Relaxed crystal structures

Zr3Ti2Ge3 (P63/mcm), relaxed in r2SCAN:
{"group": "P6_3/mcm", "cell": {"a": 7.884, "c": 5.391}, "sites": [["Ti", "4d", "1/3", "2/3", 0], ["Zr", "6g", 0.2519, 0, 0.25], ["Ge", "6g", 0.604, 0, 0.25]]}

Ti6Pt7Ge7 (R3), relaxed in r2SCAN:
{"group": "R3", "cell": {"a": 10.978, "c": 10.448}, "sites": [["Ti", "9b", 0.1431, 0.4266, 0.0008], ["Ti", "9b", 0.8523, 0.5711, 0], ["Pt", "3a", 0, 0, 0.2593], ["Pt", "9b", 0.1455, 0.425, 0.248], ["Pt", "9b", 0.8522, 0.562, 0.2487], ["Ge", "3a", 0, 0, 0.4995], ["Ge", "9b", 0.1393, 0.4251, 0.4958], ["Ge", "9b", 0.8553, 0.5642, 0.494]]}

Ti6Pt7Ge5Sb2 (P1), relaxed in r2SCAN:
{"group": "P1", "cell": {"a": 7.302, "b": 7.359, "c": 7.347, "alpha": 98.44, "beta": 98.78, "gamma": 99.72}, "sites": [["Ti", "1a", 0.5714, 0.2857, 0.1429], ["Ti", "1a", 0.1295, 0.5652, 0.2875], ["Ti", "1a", 0.2761, 0.1348, 0.5737], ["Ti", "1a", 0.4235, 0.7082, 0.8462], ["Ti", "1a", 0.8403, 0.4219, 0.7056], ["Ti", "1a", 0.7059, 0.8465, 0.4207], ["Pt", "1a", 0.2503, 0.2612, 0.2717], ["Pt", "1a", 0.8104, 0.5276, 0.3861], ["Pt", "1a", 0.381, 0.8142, 0.5329], ["Pt", "1a", 0.5277, 0.3866, 0.818], ["Pt", "1a", 0.6677, 0.9577, 0.0992], ["Pt", "1a", 0.0903, 0.6576, 0.9479], ["Pt", "1a", 0.9396, 0.0918, 0.6582], ["Ge", "1a", 0.4919, 0.4984, 0.4998], ["Sb", "1a", 0.3245, 0.9227, 0.196], ["Sb", "1a", 0.1884, 0.3274, 0.9264], ["Ge", "1a", 0.913, 0.1997, 0.3404], ["Ge", "1a", 0.629, 0.0633, 0.7795], ["Ge", "1a", 0.7746, 0.6425, 0.0632], ["Ge", "1a", 0.0551, 0.7785, 0.6394]]}

Ti5WPt7Ge5Sb2 (P1), relaxed in r2SCAN:
{"group": "P1", "cell": {"a": 7.322, "b": 7.338, "c": 7.381, "alpha": 98.99, "beta": 99.49, "gamma": 99.64}, "sites": [["Ti", "1a", 0.5714, 0.2857, 0.1429], ["Ti", "1a", 0.1275, 0.5685, 0.2885], ["Ti", "1a", 0.2751, 0.1373, 0.5716], ["Ti", "1a", 0.421, 0.7123, 0.8524], ["W", "1a", 0.8407, 0.4232, 0.7048], ["Ti", "1a", 0.7039, 0.8531, 0.4235], ["Pt", "1a", 0.2527, 0.2656, 0.2722], ["Pt", "1a", 0.812, 0.5309, 0.3926], ["Pt", "1a", 0.3805, 0.8173, 0.5389], ["Pt", "1a", 0.5324, 0.3892, 0.8182], ["Pt", "1a", 0.6551, 0.9593, 0.1069], ["Pt", "1a", 0.0886, 0.6524, 0.9494], ["Pt", "1a", 0.9427, 0.1061, 0.6505], ["Ge", "1a", 0.4925, 0.5035, 0.5024], ["Sb", "1a", 0.3216, 0.9235, 0.2016], ["Sb", "1a", 0.1977, 0.3291, 0.9293], ["Ge", "1a", 0.9184, 0.2014, 0.3325], ["Ge", "1a", 0.6418, 0.0619, 0.789], ["Ge", "1a", 0.7783, 0.6515, 0.0696], ["Ge", "1a", 0.0542, 0.79, 0.6489]]}

ScTi3Pt3AuGe4 (Pmm2), relaxed in r2SCAN:
{"group": "Pmm2", "cell": {"a": 4.247, "b": 4.257, "c": 12.055}, "sites": [["Sc", "1a", 0, 0, 0], ["Ge", "1d", 0.5, 0.5, -0.0009], ["Au", "1c", 0.5, 0, 0.1382], ["Ti", "1d", 0.5, 0.5, 0.2627], ["Ge", "1a", 0, 0, 0.2642], ["Pt", "1b", 0, 0.5, 0.3837], ["Ti", "1a", 0, 0, 0.5074], ["Ge", "1d", 0.5, 0.5, 0.5068], ["Pt", "1c", 0.5, 0, 0.6267], ["Ti", "1d", 0.5, 0.5, 0.7515], ["Ge", "1a", 0, 0, 0.7499], ["Pt", "1b", 0, 0.5, 0.8697]]}

YTi5Pt5AuSnGe5 (Pmm2), relaxed in r2SCAN:
{"group": "Pmm2", "cell": {"a": 4.306, "b": 4.32, "c": 18.094}, "sites": [["Y", "1a", 0, 0, -0.0004], ["Sn", "1d", 0.5, 0.5, -0.0008], ["Au", "1c", 0.5, 0, 0.104], ["Ti", "1d", 0.5, 0.5, 0.185], ["Ge", "1a", 0, 0, 0.1849], ["Pt", "1b", 0, 0.5, 0.2641], ["Ti", "1a", 0, 0, 0.3448], ["Ge", "1d", 0.5, 0.5, 0.3445], ["Pt", "1c", 0.5, 0, 0.4234], ["Ti", "1d", 0.5, 0.5, 0.5043], ["Ge", "1a", 0, 0, 0.5042], ["Pt", "1b", 0, 0.5, 0.583], ["Ti", "1a", 0, 0, 0.6639], ["Ge", "1d", 0.5, 0.5, 0.6637], ["Pt", "1c", 0.5, 0, 0.7423], ["Ti", "1d", 0.5, 0.5, 0.8234], ["Ge", "1a", 0, 0, 0.8238], ["Pt", "1b", 0, 0.5, 0.9004]]}

ScTi3Pt3AuGe4 (Pmm2), relaxed in PBEsol:
{"group": "Pmm2", "cell": {"a": 4.227, "b": 4.235, "c": 11.994}, "sites": [["Sc", "1a", 0, 0, 0], ["Ge", "1d", 0.5, 0.5, -0.0012], ["Au", "1c", 0.5, 0, 0.1374], ["Ti", "1d", 0.5, 0.5, 0.2623], ["Ge", "1a", 0, 0, 0.2638], ["Pt", "1b", 0, 0.5, 0.3834], ["Ti", "1a", 0, 0, 0.5071], ["Ge", "1d", 0.5, 0.5, 0.5065], ["Pt", "1c", 0.5, 0, 0.6267], ["Ti", "1d", 0.5, 0.5, 0.7514], ["Ge", "1a", 0, 0, 0.7496], ["Pt", "1b", 0, 0.5, 0.8699]]}

YTi5Pt5AuGe6 (Pmm2), relaxed in PBEsol:
{"group": "Pmm2", "cell": {"a": 4.244, "b": 4.253, "c": 18.023}, "sites": [["Y", "1a", 0, 0, 0.0005], ["Ge", "1d", 0.5, 0.5, -0.0025], ["Au", "1c", 0.5, 0, 0.0995], ["Ti", "1d", 0.5, 0.5, 0.1809], ["Ge", "1a", 0, 0, 0.1826], ["Pt", "1b", 0, 0.5, 0.2618], ["Ti", "1a", 0, 0, 0.3434], ["Ge", "1d", 0.5, 0.5, 0.3429], ["Pt", "1c", 0.5, 0, 0.4229], ["Ti", "1d", 0.5, 0.5, 0.5044], ["Ge", "1a", 0, 0, 0.5044], ["Pt", "1b", 0, 0.5, 0.5842], ["Ti", "1a", 0, 0, 0.6657], ["Ge", "1d", 0.5, 0.5, 0.6658], ["Pt", "1c", 0.5, 0, 0.7453], ["Ti", "1d", 0.5, 0.5, 0.8281], ["Ge", "1a", 0, 0, 0.8262], ["Pt", "1b", 0, 0.5, 0.9054]]}

LuTi5Pt5AuGe6 (Pmm2), relaxed in r2SCAN:
{"group": "Pmm2", "cell": {"a": 4.251, "b": 4.261, "c": 18.088}, "sites": [["Lu", "1a", 0, 0, 0.0001], ["Ge", "1d", 0.5, 0.5, -0.002], ["Au", "1c", 0.5, 0, 0.0973], ["Ti", "1d", 0.5, 0.5, 0.1794], ["Ge", "1a", 0, 0, 0.1808], ["Pt", "1b", 0, 0.5, 0.2606], ["Ti", "1a", 0, 0, 0.3425], ["Ge", "1d", 0.5, 0.5, 0.3421], ["Pt", "1c", 0.5, 0, 0.4224], ["Ti", "1d", 0.5, 0.5, 0.5045], ["Ge", "1a", 0, 0, 0.5044], ["Pt", "1b", 0, 0.5, 0.5846], ["Ti", "1a", 0, 0, 0.6665], ["Ge", "1d", 0.5, 0.5, 0.6665], ["Pt", "1c", 0.5, 0, 0.7465], ["Ti", "1d", 0.5, 0.5, 0.8294], ["Ge", "1a", 0, 0, 0.828], ["Pt", "1b", 0, 0.5, 0.9075]]}

LuTi5Pt5AuGe6 (R3m), relaxed in r2SCAN:
{"group": "R3m", "cell": {"a": 4.246, "c": 61.522}, "sites": [["Ge", "3a", 0, 0, 0], ["Pt", "3a", 0, 0, 0.6792], ["Lu", "3a", 0, 0, 0.3665], ["Ge", "3a", 0, 0, 0.7253], ["Au", "3a", 0, 0, 0.0703], ["Ti", "3a", 0, 0, 0.4242], ["Ge", "3a", 0, 0, 0.1134], ["Pt", "3a", 0, 0, 0.7922], ["Ti", "3a", 0, 0, 0.4724], ["Ge", "3a", 0, 0, 0.834], ["Pt", "3a", 0, 0, 0.514], ["Ti", "3a", 0, 0, 0.1945], ["Ge", "3a", 0, 0, 0.556], ["Pt", "3a", 0, 0, 0.2359], ["Ti", "3a", 0, 0, 0.9166], ["Ge", "3a", 0, 0, 0.2779], ["Pt", "3a", 0, 0, 0.958], ["Ti", "3a", 0, 0, 0.6389]]}

LuTi5Pt5AuGe6 (Cm), relaxed in r2SCAN:
{"group": "Cm", "cell": {"a": 7.379, "b": 12.757, "c": 7.379, "beta": 109.55}, "sites": [["Lu", "2a", -0.0009, 0, 0], ["Ti", "4b", -0.0006, 0.3334, -0.0014], ["Ti", "2a", 0.5048, 0, 0.5023], ["Ti", "4b", 0.4992, 0.3304, 0.5032], ["Au", "2a", 0.1302, 0, 0.3916], ["Pt", "4b", 0.1255, 0.3334, 0.3759], ["Pt", "2a", 0.609, 0, 0.8682], ["Pt", "4b", 0.6298, 0.3249, 0.8698], ["Ge", "2a", 0.2484, 0, 0.7602], ["Ge", "4b", 0.2512, 0.3356, 0.7461], ["Ge", "2a", 0.7412, 0, 0.2485], ["Ge", "4b", 0.754, 0.3291, 0.2489]]}
